Relaxed crystal structures

Th2Al3Si (Pmm2), relaxed in r2SCAN:
{"group": "Pmm2", "cell": {"a": 4.178, "b": 4.341, "c": 7.469}, "sites": [["Th", "1a", 0, 0, 0], ["Th", "1b", 0, 0.5, 0.4894], ["Al", "1c", 0.5, 0, 0.3241], ["Al", "1c", 0.5, 0, 0.662], ["Al", "1d", 0.5, 0.5, 0.8331], ["Si", "1d", 0.5, 0.5, 0.1634]]}

Th2TcAl3 (P63/mmc), relaxed in r2SCAN:
{"group": "P6_3/mmc", "cell": {"a": 5.567, "c": 9.203}, "sites": [["Th", "4f", "1/3", "2/3", 0.0483], ["Tc", "2a", 0, 0, 0], ["Al", "6h", 0.8385, 0.677, 0.25]]}

Th2TiAl3 (R-3m), relaxed in r2SCAN:
{"group": "R-3m", "cell": {"a": 5.683, "c": 14}, "sites": [["Th", "6c", 0, 0, 0.3694], ["Ti", "3a", 0, 0, 0], ["Al", "9d", 0.5, 0, 0.5]]}

Th2TiAl3 (R-3m), relaxed in revTPSS:
{"group": "R-3m", "cell": {"a": 5.647, "c": 13.938}, "sites": [["Th", "6c", 0, 0, 0.3693], ["Ti", "3a", 0, 0, 0], ["Al", "9d", 0.5, 0, 0.5]]}

LaTh2Si6 (P6/mmm), relaxed in r2SCAN:
{"group": "P6/mmm", "cell": {"a": 7.126, "c": 4.251}, "sites": [["La", "1a", 0, 0, 0], ["Th", "2c", "1/3", "2/3", 0], ["Si", "6k", 0.3349, 0, 0.5]]}

LaTh2Si6 (I41/amd), relaxed in r2SCAN:
{"group": "I4_1/amd", "origin": 1, "cell": {"a": 4.186, "c": 42.92}, "sites": [["La", "4a", 0, 0, 0], ["Th", "8e", 0, 0, 0.3338], ["Si", "8e", 0, 0, 0.1387], ["Si", "8e", 0, 0, 0.1939], ["Si", "8e", 0, 0, 0.4713]]}

La3Th3Si4 (Amm2), relaxed in r2SCAN:
{"group": "Amm2", "cell": {"a": 4.239, "b": 11.083, "c": 11.363}, "sites": [["La", "2a", 0, 0, 0], ["La", "4e", 0.5, 0.2477, 0.0759], ["Th", "2a", 0, 0, 0.6437], ["Th", "4d", 0, 0.1788, 0.3262], ["Si", "2b", 0.5, 0, 0.2211], ["Si", "2b", 0.5, 0, 0.4381], ["Si", "4e", 0.5, 0.1115, 0.8188]]}

La3Th3Si4 (Amm2), relaxed in r2SCAN:
{"group": "Amm2", "cell": {"a": 4.31, "b": 11.195, "c": 11.119}, "sites": [["Th", "2a", 0, 0, 0], ["Th", "4e", 0.5, 0.2493, 0.068], ["La", "2a", 0, 0, 0.6419], ["La", "4d", 0, 0.1782, 0.3183], ["Si", "2b", 0.5, 0, 0.2015], ["Si", "2b", 0.5, 0, 0.4301], ["Si", "4e", 0.5, 0.111, 0.824]]}

YTh2Si2 (P4/mbm), relaxed in r2SCAN:
{"group": "P4/mbm", "cell": {"a": 7.682, "c": 4.276}, "sites": [["Y", "2a", 0, 0, 0], ["Th", "4h", 0.1779, 0.6779, 0.5], ["Si", "4g", 0.3828, 0.8828, 0]]}
